Relaxed surfaces of Ni15PdAl4 (P4/mmm)

Miller indices refer to the conventional cell with roughly a = 3.6 Å, c = 17.9 Å. A slab's termination, or an adsorbate's site, needn't be the most stable one. Unless it was free, the lattice is the bulk crystal's, which may come from another functional.

A (115) slab with H added as an adsorbate (Al16HNi60Pd4, net moment 27.9 μB), relaxed in r2SCAN with the first 40 atoms held:
81
Lattice="5.0165 0 0 2.5082 21.6764 0 0 0 20.5054" pbc="T T F"
Pd 2.508 14.411 5.833
Al 5.016 1.418 5.896
Al 2.508 5.724 5.89
Al 5.016 10.012 5.878
Ni 3.754 12.181 5.934
Ni 6.279 12.181 5.934
Ni 5.016 14.491 5.945
Al 5.016 18.8 5.902
Ni 2.508 1.41 6.013
Ni 1.253 3.573 6.01
Ni 3.764 3.573 6.01
Ni 5.016 5.734 6.009
Ni 1.265 7.889 6.008
Ni 3.751 7.889 6.008
Ni 2.508 10.057 5.991
Ni 3.772 16.632 5.999
Ni 6.261 16.632 5.999
Ni 2.508 18.765 6.01
Ni 3.759 20.937 6.02
Ni 6.274 20.937 6.02
Ni 1.245 2.12 7.981
Ni 3.771 2.12 7.981
Ni 2.508 4.292 7.98
Al 5.016 4.282 8.006
Ni 1.264 6.435 7.978
Ni 3.752 6.435 7.978
Al 2.508 8.602 8.009
Ni 5.016 8.598 7.978
Ni 1.243 10.738 7.966
Ni 3.773 10.738 7.966
Ni 2.508 12.983 7.975
Pd 5.016 12.967 7.951
Ni 3.751 15.191 7.992
Ni 6.282 15.191 7.992
Al 2.508 17.336 8.011
Ni 5.016 17.349 7.991
Ni 3.769 19.482 7.99
Ni 6.264 19.482 7.99
Al 5.016 21.646 8.019
Ni 2.508 21.657 7.988
Ni 1.245 0.692 10.023
Ni 3.771 0.692 10.023
Al 2.508 2.843 9.986
Ni 5.016 2.831 10.016
Ni 1.261 5.006 10.014
Ni 3.756 5.006 10.014
Ni 2.508 7.139 10.015
Al 5.016 7.154 9.994
Ni 1.243 9.3 10.014
Ni 3.773 9.3 10.014
Ni 5.016 11.502 10.028
Ni 3.76 13.749 10.038
Ni 6.273 13.749 10.038
Ni 2.508 15.898 10.03
Al 5.016 15.885 10.015
Ni 3.771 18.05 10.026
Ni 6.262 18.05 10.026
Al 2.508 20.207 9.995
Ni 5.016 20.196 10.021
Pd 2.508 11.524 10.055
Ni 2.508 1.398 11.988
Ni 1.251 3.549 11.984
Ni 3.766 3.549 11.984
Ni 5.016 5.721 11.992
Ni 1.264 7.853 12.006
Ni 3.752 7.853 12.006
Ni 3.781 16.599 12.032
Ni 6.252 16.599 12.032
Ni 2.508 18.747 11.981
Ni 3.761 20.912 11.991
Ni 6.272 20.912 11.991
Al 5.016 1.391 12.105
Al 2.508 5.685 12.1
Ni 2.508 10.005 12.065
Ni 3.768 12.296 12.071
Ni 6.265 12.296 12.071
Ni 5.016 14.43 12.062
Al 2.508 14.475 12.102
Al 5.016 18.765 12.101
Pd 5.016 10.066 12.177
H 5.016 15.886 12.954

A (115) slab with H added as an adsorbate (Al16HNi60Pd4, net moment 27.9 μB), relaxed in r2SCAN with the first 40 atoms held:
81
Lattice="5.0165 0 0 2.5082 21.6764 0 0 0 20.5054" pbc="T T F"
Pd 2.508 14.411 5.833
Al 5.016 1.418 5.896
Al 2.508 5.724 5.89
Al 5.016 10.012 5.878
Ni 3.754 12.181 5.934
Ni 6.279 12.181 5.934
Ni 5.016 14.491 5.945
Al 5.016 18.8 5.902
Ni 2.508 1.41 6.013
Ni 1.253 3.573 6.01
Ni 3.764 3.573 6.01
Ni 5.016 5.734 6.009
Ni 1.265 7.889 6.008
Ni 3.751 7.889 6.008
Ni 2.508 10.057 5.991
Ni 3.772 16.632 5.999
Ni 6.261 16.632 5.999
Ni 2.508 18.765 6.01
Ni 3.759 20.937 6.02
Ni 6.274 20.937 6.02
Ni 1.245 2.12 7.981
Ni 3.771 2.12 7.981
Ni 2.508 4.292 7.98
Al 5.016 4.282 8.006
Ni 1.264 6.435 7.978
Ni 3.752 6.435 7.978
Al 2.508 8.602 8.009
Ni 5.016 8.598 7.978
Ni 1.243 10.738 7.966
Ni 3.773 10.738 7.966
Ni 2.508 12.983 7.975
Pd 5.016 12.967 7.951
Ni 3.751 15.191 7.992
Ni 6.282 15.191 7.992
Al 2.508 17.336 8.011
Ni 5.016 17.349 7.991
Ni 3.769 19.482 7.99
Ni 6.264 19.482 7.99
Al 5.016 21.646 8.019
Ni 2.508 21.657 7.988
Ni 1.245 0.692 10.023
Ni 3.771 0.692 10.023
Al 2.508 2.843 9.986
Ni 5.016 2.831 10.016
Ni 1.261 5.006 10.014
Ni 3.755 5.006 10.014
Ni 2.508 7.141 10.014
Al 5.016 7.154 9.994
Ni 1.24 9.301 10.008
Ni 3.777 9.301 10.008
Ni 5.016 11.506 10.031
Ni 3.755 13.746 10.04
Ni 6.278 13.746 10.04
Ni 2.508 15.888 10.022
Al 5.016 15.878 10.007
Ni 3.772 18.053 10.023
Ni 6.261 18.053 10.023
Al 2.508 20.208 9.998
Ni 5.016 20.195 10.024
Pd 2.508 11.525 10.067
Ni 2.508 1.4 11.989
Ni 1.252 3.549 11.983
Ni 3.765 3.549 11.983
Ni 5.016 5.715 11.993
Ni 1.264 7.844 12.005
Ni 3.753 7.844 12.005
Ni 3.771 16.603 11.991
Ni 6.262 16.603 11.991
Ni 2.508 18.754 11.992
Ni 3.761 20.915 11.994
Ni 6.272 20.915 11.994
Al 5.016 1.393 12.107
Al 2.508 5.684 12.102
Ni 2.508 9.979 12.055
Ni 3.77 12.312 12.078
Ni 6.263 12.312 12.078
Al 2.508 14.473 12.118
Ni 5.016 14.453 12.077
Al 5.016 18.765 12.109
Pd 5.016 10.05 12.168
H 5.016 12.955 12.974

A (115) slab with H added as an adsorbate (Al16HNi60Pd4, net moment 27.9 μB), relaxed in r2SCAN with the first 40 atoms held:
81
Lattice="5.0165 0 0 2.5082 21.6764 0 0 0 20.5054" pbc="T T F"
Pd 2.508 14.411 5.833
Al 5.016 1.418 5.896
Al 2.508 5.724 5.89
Al 5.016 10.012 5.878
Ni 3.754 12.181 5.934
Ni 6.279 12.181 5.934
Ni 5.016 14.491 5.945
Al 5.016 18.8 5.902
Ni 2.508 1.41 6.013
Ni 1.253 3.573 6.01
Ni 3.764 3.573 6.01
Ni 5.016 5.734 6.009
Ni 1.265 7.889 6.008
Ni 3.751 7.889 6.008
Ni 2.508 10.057 5.991
Ni 3.772 16.632 5.999
Ni 6.261 16.632 5.999
Ni 2.508 18.765 6.01
Ni 3.759 20.937 6.02
Ni 6.274 20.937 6.02
Ni 1.245 2.12 7.981
Ni 3.771 2.12 7.981
Ni 2.508 4.292 7.98
Al 5.016 4.282 8.006
Ni 1.264 6.435 7.978
Ni 3.752 6.435 7.978
Al 2.508 8.602 8.009
Ni 5.016 8.598 7.978
Ni 1.243 10.738 7.966
Ni 3.773 10.738 7.966
Ni 2.508 12.983 7.975
Pd 5.016 12.967 7.951
Ni 3.751 15.191 7.992
Ni 6.282 15.191 7.992
Al 2.508 17.336 8.011
Ni 5.016 17.349 7.991
Ni 3.769 19.482 7.99
Ni 6.264 19.482 7.99
Al 5.016 21.646 8.019
Ni 2.508 21.657 7.988
Ni 1.245 0.691 10.023
Ni 3.771 0.691 10.023
Al 2.508 2.844 9.985
Ni 5.016 2.829 10.016
Ni 1.26 5.006 10.013
Ni 3.756 5.006 10.013
Ni 2.508 7.148 10.019
Al 5.016 7.154 9.997
Ni 1.241 9.306 10.009
Ni 3.775 9.306 10.009
Ni 5.016 11.495 10.04
Ni 3.752 13.749 10.038
Ni 6.281 13.749 10.038
Ni 2.508 15.89 10.028
Al 5.016 15.887 9.996
Ni 3.773 18.053 10.026
Ni 6.26 18.053 10.026
Al 2.508 20.207 9.998
Ni 5.016 20.195 10.024
Pd 2.508 11.523 10.058
Ni 2.508 1.396 11.989
Ni 1.253 3.546 11.981
Ni 3.763 3.546 11.981
Ni 5.016 5.704 11.991
Ni 1.263 7.841 12.018
Ni 3.753 7.841 12.018
Ni 5.016 14.434 12.013
Ni 3.774 16.601 11.997
Ni 6.259 16.601 11.997
Ni 2.508 18.753 11.993
Ni 3.761 20.914 11.994
Ni 6.272 20.914 11.994
Al 5.016 1.392 12.107
Al 2.508 5.692 12.091
Ni 2.508 10.013 12.059
Ni 3.766 12.317 12.076
Ni 6.267 12.317 12.076
Al 2.508 14.481 12.13
Al 5.016 18.764 12.112
Pd 5.016 10.101 12.207
H 5.016 8.348 12.995

A (115) slab with OH added as an adsorbate (Al16HNi60OPd4, net moment 28.3 μB), relaxed in r2SCAN with the first 40 atoms held:
82
Lattice="5.0165 0 0 2.5082 21.6764 0 0 0 20.5054" pbc="T T F"
Pd 2.508 14.411 5.833
Al 5.016 1.418 5.896
Al 2.508 5.724 5.89
Al 5.016 10.012 5.878
Ni 3.754 12.181 5.934
Ni 6.279 12.181 5.934
Ni 5.016 14.491 5.945
Al 5.016 18.8 5.902
Ni 2.508 1.41 6.013
Ni 1.253 3.573 6.01
Ni 3.764 3.573 6.01
Ni 5.016 5.734 6.009
Ni 1.265 7.889 6.008
Ni 3.751 7.889 6.008
Ni 2.508 10.057 5.991
Ni 3.772 16.632 5.999
Ni 6.261 16.632 5.999
Ni 2.508 18.765 6.01
Ni 3.759 20.937 6.02
Ni 6.274 20.937 6.02
Ni 1.245 2.12 7.981
Ni 3.771 2.12 7.981
Ni 2.508 4.292 7.98
Al 5.016 4.282 8.006
Ni 1.264 6.435 7.978
Ni 3.752 6.435 7.978
Al 2.508 8.602 8.009
Ni 5.016 8.598 7.978
Ni 1.243 10.738 7.966
Ni 3.773 10.738 7.966
Ni 2.508 12.983 7.975
Pd 5.016 12.967 7.951
Ni 3.751 15.191 7.992
Ni 6.282 15.191 7.992
Al 2.508 17.336 8.011
Ni 5.016 17.349 7.991
Ni 3.769 19.482 7.99
Ni 6.264 19.482 7.99
Al 5.016 21.646 8.019
Ni 2.508 21.657 7.988
Ni 1.231 0.683 10.039
Ni 3.768 0.697 10.013
Al 2.501 2.845 9.98
Ni 5.012 2.84 10.012
Ni 1.258 5.014 10.013
Ni 3.751 5.014 10.013
Ni 2.506 7.144 10.013
Al 5.014 7.158 9.993
Ni 1.241 9.301 10.013
Ni 3.772 9.3 10.013
Ni 5.015 11.502 10.03
Ni 3.751 13.745 10.04
Ni 6.279 13.745 10.038
Ni 2.51 15.88 10.014
Al 5.021 15.884 9.984
Ni 3.785 18.052 10.045
Ni 6.274 18.058 10.044
Al 2.519 20.198 10.005
Ni 5.016 20.184 10.05
Pd 2.507 11.52 10.055
Ni 2.507 1.43 11.987
Ni 1.249 3.573 11.98
Ni 3.754 3.571 11.979
Ni 5.011 5.731 11.993
Ni 1.26 7.86 12.006
Ni 3.748 7.859 12.006
Ni 5.015 14.415 12.016
Ni 3.77 16.54 11.967
Ni 6.259 16.571 11.989
Ni 2.426 18.74 12.024
Ni 3.723 21.003 12.029
Ni 6.259 20.971 11.962
Al 5.008 1.444 12.102
Al 2.504 5.702 12.102
Ni 2.505 9.997 12.064
Ni 3.769 12.297 12.074
Ni 6.257 12.292 12.073
Al 2.499 14.448 12.13
Pd 5.012 10.07 12.175
Al 5.034 18.715 12.164
O 3.805 19.455 13.347
H 3.71 19.489 14.302

A (115) slab with OH added as an adsorbate (Al16HNi60OPd4, net moment 28.5 μB), relaxed in r2SCAN with the first 40 atoms held:
82
Lattice="5.0165 0 0 2.5082 21.6764 0 0 0 20.5054" pbc="T T F"
Pd 2.508 14.411 5.833
Al 5.016 1.418 5.896
Al 2.508 5.724 5.89
Al 5.016 10.012 5.878
Ni 3.754 12.181 5.934
Ni 6.279 12.181 5.934
Ni 5.016 14.491 5.945
Al 5.016 18.8 5.902
Ni 2.508 1.41 6.013
Ni 1.253 3.573 6.01
Ni 3.764 3.573 6.01
Ni 5.016 5.734 6.009
Ni 1.265 7.889 6.008
Ni 3.751 7.889 6.008
Ni 2.508 10.057 5.991
Ni 3.772 16.632 5.999
Ni 6.261 16.632 5.999
Ni 2.508 18.765 6.01
Ni 3.759 20.937 6.02
Ni 6.274 20.937 6.02
Ni 1.245 2.12 7.981
Ni 3.771 2.12 7.981
Ni 2.508 4.292 7.98
Al 5.016 4.282 8.006
Ni 1.264 6.435 7.978
Ni 3.752 6.435 7.978
Al 2.508 8.602 8.009
Ni 5.016 8.598 7.978
Ni 1.243 10.738 7.966
Ni 3.773 10.738 7.966
Ni 2.508 12.983 7.975
Pd 5.016 12.967 7.951
Ni 3.751 15.191 7.992
Ni 6.282 15.191 7.992
Al 2.508 17.336 8.011
Ni 5.016 17.349 7.991
Ni 3.769 19.482 7.99
Ni 6.264 19.482 7.99
Al 5.016 21.646 8.019
Ni 2.508 21.657 7.988
Ni 1.246 0.688 10.023
Ni 3.772 0.687 10.021
Al 2.515 2.839 9.974
Ni 5.019 2.822 10.002
Ni 1.275 5.003 10.035
Ni 3.767 5.01 10.035
Ni 2.508 7.122 10.037
Al 5.025 7.142 9.996
Ni 1.238 9.287 10.04
Ni 3.77 9.301 10.007
Pd 2.502 11.526 10.049
Ni 5.011 11.51 10.027
Ni 3.749 13.756 10.039
Ni 6.279 13.755 10.039
Ni 2.507 15.893 10.027
Al 5.015 15.89 9.995
Ni 3.772 18.053 10.026
Ni 6.26 18.053 10.026
Al 2.508 20.205 9.997
Ni 5.016 20.193 10.023
Ni 2.51 1.378 11.989
Ni 1.251 3.485 11.954
Ni 3.766 3.516 11.975
Ni 4.941 5.698 12.02
Ni 1.241 7.921 12.025
Ni 3.745 7.915 11.968
Ni 5.012 14.444 12.015
Ni 3.772 16.602 11.997
Ni 6.257 16.603 11.997
Ni 2.508 18.748 11.993
Ni 3.761 20.903 11.993
Ni 6.271 20.9 11.992
Al 5.011 1.365 12.109
Ni 2.498 10.03 12.061
Ni 3.755 12.33 12.069
Ni 6.253 12.329 12.068
Al 2.504 14.488 12.132
Al 5.015 18.758 12.115
Al 2.533 5.638 12.168
Pd 4.998 10.127 12.177
O 1.322 6.356 13.37
H 1.231 6.398 14.326
